Relaxed structures from a DFT study of these cases:
- rutile TiO2 with 1 Ge for Ti in 16 formula units; stress-free
- anatase TiO2 with 1 Ge for Ti in 16 formula units; stress-free
- α-PbO2-type TiO2 with 1 Ge for Ti in 16 formula units; stress-free
- brookite TiO2 with 1 Ge for Ti in 16 formula units; stress-free
- rutile GeO2; stress-free

They can include metastable forms, forms that only their symmetry keeps from distorting, and reference structures, such as a clean host or a free molecule. Many lattices were held, and may come from another functional. Learned potentials proposed many of the starting structures, and made any amorphous part.

A crystal, started in the rutile structure (GeTi15O32), relaxed in PBEsol with the lattice free:
{"group": "Fmmm", "cell": {"a": 11.752, "b": 12.949, "c": 12.979}, "sites": [["Ge", "4b", 0, 0, 0.5], ["O", "8h", 0, 0.149, 0.5], ["O", "8h", 0, 0.1536, 0], ["O", "16k", 0.25, 0.0975, 0.25], ["O", "16m", 0, 0.0977, 0.2496], ["O", "16n", 0.121, 0, 0.4037], ["O", "16n", 0.1255, 0, 0.0975], ["O", "16o", 0.2497, 0.1522, 0], ["O", "32p", 0.125, 0.2498, 0.3478], ["Ti", "4a", 0, 0, 0], ["Ti", "8c", 0, 0.25, 0.25], ["Ti", "8f", 0.25, 0.25, 0.25], ["Ti", "8g", 0.2436, 0, 0], ["Ti", "16n", 0.1247, 0, 0.2565], ["Ti", "16o", 0.1251, 0.2482, 0.5]]}

A crystal, started in the rutile structure (GeTi15O32), relaxed in r2SCAN+rVV10 with the lattice free:
{"group": "Fmmm", "cell": {"a": 11.793, "b": 12.925, "c": 12.949}, "sites": [["Ge", "4b", 0, 0, 0.5], ["O", "8h", 0, 0.1485, 0.5], ["O", "8h", 0, 0.1536, 0], ["O", "16k", 0.25, 0.0976, 0.25], ["O", "16m", 0, 0.0978, 0.2495], ["O", "16n", 0.1206, 0, 0.4037], ["O", "16n", 0.1255, 0, 0.0976], ["O", "16o", 0.2496, 0.1522, 0], ["O", "32p", 0.125, 0.2496, 0.3479], ["Ti", "4a", 0, 0, 0], ["Ti", "8c", 0, 0.25, 0.25], ["Ti", "8f", 0.25, 0.25, 0.25], ["Ti", "8g", 0.2446, 0, 0], ["Ti", "16n", 0.1246, 0, 0.2557], ["Ti", "16o", 0.125, 0.248, 0.5]]}

A crystal, started in the rutile structure (GeTi15O32), relaxed in LDA with the lattice free:
{"group": "Fmmm", "cell": {"a": 11.672, "b": 12.838, "c": 12.859}, "sites": [["Ge", "4b", 0, 0, 0.5], ["O", "8h", 0, 0.1487, 0.5], ["O", "8h", 0, 0.1533, 0], ["O", "16k", 0.25, 0.0978, 0.25], ["O", "16m", 0, 0.098, 0.2497], ["O", "16n", 0.1211, 0, 0.4035], ["O", "16n", 0.1254, 0, 0.0979], ["O", "16o", 0.2496, 0.152, 0], ["O", "32p", 0.125, 0.2499, 0.348], ["Ti", "4a", 0, 0, 0], ["Ti", "8c", 0, 0.25, 0.25], ["Ti", "8f", 0.25, 0.25, 0.25], ["Ti", "8g", 0.2445, 0, 0], ["Ti", "16n", 0.1247, 0, 0.2555], ["Ti", "16o", 0.125, 0.2482, 0.5]]}

A crystal, started in the columbite structure (GeTi15O32), relaxed in PBEsol with the lattice free:
{"group": "C2", "cell": {"a": 9.056, "b": 10.965, "c": 9.747, "beta": 90.13}, "sites": [["Ge", "2a", 0, 0.0787, 0], ["O", "4c", 0.1119, 0.06, 0.8386], ["O", "4c", 0.1131, 0.9431, 0.0829], ["O", "4c", 0.114, 0.4408, 0.0847], ["O", "4c", 0.114, 0.0571, 0.3347], ["O", "4c", 0.1144, 0.4399, 0.584], ["O", "4c", 0.1145, 0.5584, 0.8346], ["O", "4c", 0.1149, 0.5585, 0.3344], ["O", "4c", 0.115, 0.9406, 0.5864], ["O", "4c", 0.132, 0.1891, 0.082], ["O", "4c", 0.1345, 0.3078, 0.3343], ["O", "4c", 0.1347, 0.6915, 0.0851], ["O", "4c", 0.1353, 0.1903, 0.5845], ["O", "4c", 0.1358, 0.8078, 0.3344], ["O", "4c", 0.1366, 0.6902, 0.5852], ["O", "4c", 0.1366, 0.3088, 0.8336], ["O", "4c", 0.1381, 0.8077, 0.8349], ["Ti", "2a", 0, 0.5872, 0], ["Ti", "2b", 0, 0.0865, 0.5], ["Ti", "2b", 0, 0.5889, 0.5], ["Ti", "4c", 0.0002, 0.9095, 0.7487], ["Ti", "4c", 0.0009, 0.4136, 0.7494], ["Ti", "4c", 0.2455, 0.1611, 0.2465], ["Ti", "4c", 0.247, 0.3358, 0.0002], ["Ti", "4c", 0.2485, 0.1608, 0.7515], ["Ti", "4c", 0.2487, 0.3358, 0.4988]]}

A crystal, started in the columbite structure (GeTi15O32), loosely relaxed in r2SCAN+rVV10 with the lattice free:
{"group": "C2", "cell": {"a": 9.048, "b": 10.966, "c": 9.757, "beta": 90.14}, "sites": [["Ge", "2a", 0, 0.0785, 0], ["O", "4c", 0.1121, 0.0597, 0.8392], ["O", "4c", 0.1132, 0.9438, 0.0826], ["O", "4c", 0.1143, 0.0566, 0.3349], ["O", "4c", 0.1144, 0.4412, 0.085], ["O", "4c", 0.1149, 0.4404, 0.5842], ["O", "4c", 0.115, 0.5581, 0.835], ["O", "4c", 0.1153, 0.5581, 0.3345], ["O", "4c", 0.1154, 0.9408, 0.5867], ["O", "4c", 0.1312, 0.189, 0.0819], ["O", "4c", 0.1341, 0.3074, 0.3344], ["O", "4c", 0.1344, 0.6919, 0.0853], ["O", "4c", 0.135, 0.1906, 0.5848], ["O", "4c", 0.1353, 0.8075, 0.3345], ["O", "4c", 0.1362, 0.6906, 0.5855], ["O", "4c", 0.1364, 0.3086, 0.8337], ["O", "4c", 0.1378, 0.8073, 0.8352], ["Ti", "2a", 0, 0.5874, 0], ["Ti", "2b", 0, 0.0865, 0.5], ["Ti", "2b", 0, 0.5891, 0.5], ["Ti", "4c", 0.0001, 0.9095, 0.7491], ["Ti", "4c", 0.0009, 0.4134, 0.7491], ["Ti", "4c", 0.2454, 0.1609, 0.2463], ["Ti", "4c", 0.2469, 0.336, 0.0001], ["Ti", "4c", 0.2483, 0.1607, 0.7517], ["Ti", "4c", 0.2489, 0.3358, 0.4988]]}

A crystal, started in the columbite structure (GeTi15O32), loosely relaxed in LDA with the lattice free:
{"group": "C2", "cell": {"a": 8.985, "b": 10.861, "c": 9.678, "beta": 90.14}, "sites": [["Ge", "2a", 0, 0.0785, 0], ["O", "4c", 0.1117, 0.0599, 0.8385], ["O", "4c", 0.1131, 0.9434, 0.0827], ["O", "4c", 0.114, 0.0567, 0.3346], ["O", "4c", 0.114, 0.4412, 0.0846], ["O", "4c", 0.1143, 0.4403, 0.5839], ["O", "4c", 0.1144, 0.5582, 0.8345], ["O", "4c", 0.1149, 0.5582, 0.3344], ["O", "4c", 0.1151, 0.9409, 0.5864], ["O", "4c", 0.1319, 0.1893, 0.0817], ["O", "4c", 0.1345, 0.3075, 0.3341], ["O", "4c", 0.1347, 0.6918, 0.0851], ["O", "4c", 0.1353, 0.1906, 0.5843], ["O", "4c", 0.1359, 0.8075, 0.3344], ["O", "4c", 0.1365, 0.3084, 0.8334], ["O", "4c", 0.1367, 0.6904, 0.5852], ["O", "4c", 0.1383, 0.8075, 0.8348], ["Ti", "2a", 0, 0.5866, 0], ["Ti", "2b", 0, 0.0858, 0.5], ["Ti", "2b", 0, 0.5882, 0.5], ["Ti", "4c", 0.0001, 0.91, 0.7488], ["Ti", "4c", 0.0008, 0.4142, 0.7495], ["Ti", "4c", 0.2455, 0.1618, 0.2467], ["Ti", "4c", 0.2472, 0.3352, 0.9999], ["Ti", "4c", 0.2483, 0.1613, 0.7514], ["Ti", "4c", 0.2486, 0.3352, 0.4989]]}

A crystal, started in the brookite structure (1 Ge, 32 O and 15 Ti atoms), relaxed in PBEsol with the lattice free:
48
Lattice="0.009 5.4288 5.1203 -0.0013 5.4258 -5.117 -9.1481 -0.0065 -0.0092" pbc="T T T"
Ti -1.167 4.91 -4.414
O -9.048 6.245 -4.196
O -4.484 6.206 -3.473
Ti -5.771 4.897 -3.277
O -2.099 4.841 -2.743
O -2.48 7.555 -2.734
O -7.052 6.017 -2.392
O -6.658 3.293 -2.323
Ti -1.179 8.683 -1.859
Ti -1.177 3.256 -1.841
Ti -3.417 5.909 -1.833
O -9.058 1.908 -1.632
O -4.669 4.567 -1.605
O -9.053 7.342 -1.627
O -4.518 1.897 -0.945
O -0.098 4.632 -0.945
O -4.481 7.322 -0.95
Ge -5.77 3.272 -0.674
Ti -7.982 5.949 -0.713
Ti -5.745 8.647 -0.711
O -2.492 0.613 -0.177
O -2.108 3.313 -0.177
O -2.471 6.027 -0.177
O -2.096 8.751 -0.18
O -6.672 4.786 0.131
O -7.015 2.123 0.162
O -7.025 7.53 0.189
O -6.681 10.247 0.181
Ti -3.371 2.176 0.725
Ti -1.187 4.923 0.74
Ti -3.377 7.63 0.698
O -4.71 3.494 0.893
O -9.047 6.239 0.939
O -4.662 8.95 0.923
O -0.093 3.529 1.611
O -4.487 6.244 1.602
O -0.068 8.97 1.618
Ti -7.95 2.204 1.841
Ti -5.736 4.909 1.866
Ti -7.942 7.634 1.862
O -2.103 4.855 2.386
O -2.464 7.561 2.37
O -6.692 3.309 2.745
O -7.042 6.013 2.722
Ti -3.442 6.026 3.281
O -4.663 4.602 3.46
O -0.086 4.638 4.173
Ti -7.954 5.964 4.402

A crystal, started in the brookite structure (1 Ge, 32 O and 15 Ti atoms), loosely relaxed in r2SCAN+rVV10 with the lattice free:
48
Lattice="0.0083 5.4294 5.1236 -0.002 5.4247 -5.1186 -9.1434 -0.0053 -0.0092" pbc="T T T"
Ti -1.168 4.912 -4.414
O -9.048 6.253 -4.201
O -4.487 6.211 -3.47
Ti -5.768 4.893 -3.274
O -2.104 4.834 -2.744
O -2.477 7.547 -2.736
O -7.044 6.023 -2.392
O -6.657 3.296 -2.318
Ti -1.18 8.679 -1.857
Ti -1.178 3.253 -1.839
Ti -3.415 5.909 -1.832
O -9.056 1.904 -1.634
O -4.666 4.562 -1.601
O -9.052 7.337 -1.631
O -4.521 1.899 -0.945
O -0.096 4.625 -0.941
O -4.483 7.319 -0.945
Ge -5.764 3.273 -0.676
Ti -7.977 5.948 -0.715
Ti -5.745 8.648 -0.711
O -2.488 0.619 -0.178
O -2.114 3.32 -0.177
O -2.465 6.035 -0.179
O -2.1 8.757 -0.179
O -6.671 4.778 0.128
O -7.003 2.124 0.16
O -7.018 7.524 0.192
O -6.683 10.241 0.187
Ti -3.376 2.179 0.725
Ti -1.187 4.925 0.741
Ti -3.376 7.631 0.702
O -4.708 3.5 0.891
O -9.046 6.245 0.938
O -4.657 8.955 0.924
O -0.089 3.536 1.616
O -4.489 6.248 1.606
O -0.065 8.975 1.625
Ti -7.946 2.206 1.837
Ti -5.736 4.909 1.86
Ti -7.939 7.635 1.863
O -2.108 4.848 2.387
O -2.46 7.555 2.372
O -6.691 3.316 2.746
O -7.036 6.018 2.724
Ti -3.441 6.022 3.284
O -4.66 4.601 3.461
O -0.082 4.634 4.18
Ti -7.948 5.964 4.404

A crystal, started in the brookite structure (1 Ge, 32 O and 15 Ti atoms), loosely relaxed in LDA with the lattice free:
48
Lattice="0.0076 5.3829 5.0816 -0.0032 5.3788 -5.0773 -9.0749 -0.0037 -0.0096" pbc="T T T"
Ti -1.163 4.861 -4.38
O -8.977 6.195 -4.162
O -4.45 6.154 -3.449
Ti -5.727 4.847 -3.254
O -2.084 4.8 -2.719
O -2.463 7.488 -2.707
O -6.997 5.967 -2.376
O -6.607 3.266 -2.308
Ti -1.169 3.235 -1.825
Ti -3.392 5.866 -1.817
Ti -1.173 8.615 -1.842
O -8.985 1.895 -1.617
O -4.635 4.528 -1.589
O -8.981 7.282 -1.611
O -4.483 1.883 -0.939
O -0.1 4.593 -0.938
O -4.447 7.261 -0.944
Ge -5.722 3.248 -0.672
Ti -7.915 5.911 -0.708
Ti -5.701 8.586 -0.709
O -2.472 0.607 -0.173
O -2.093 3.285 -0.172
O -2.452 5.976 -0.172
O -2.083 8.678 -0.175
O -6.62 4.747 0.127
O -6.956 2.109 0.158
O -6.97 7.467 0.184
O -6.633 10.159 0.177
Ti -3.348 2.153 0.723
Ti -1.176 4.874 0.732
Ti -3.355 7.557 0.696
O -4.673 3.466 0.89
O -8.975 6.189 0.938
O -4.628 8.876 0.92
O -0.095 3.498 1.596
O -4.451 6.194 1.588
O -0.072 8.895 1.603
Ti -7.89 2.178 1.824
Ti -5.696 4.863 1.849
Ti -7.881 7.566 1.845
O -2.09 4.813 2.372
O -2.444 7.497 2.355
O -6.641 3.286 2.72
O -6.985 5.966 2.699
Ti -3.41 5.978 3.254
O -4.626 4.563 3.436
O -0.087 4.599 4.138
Ti -7.893 5.924 4.367
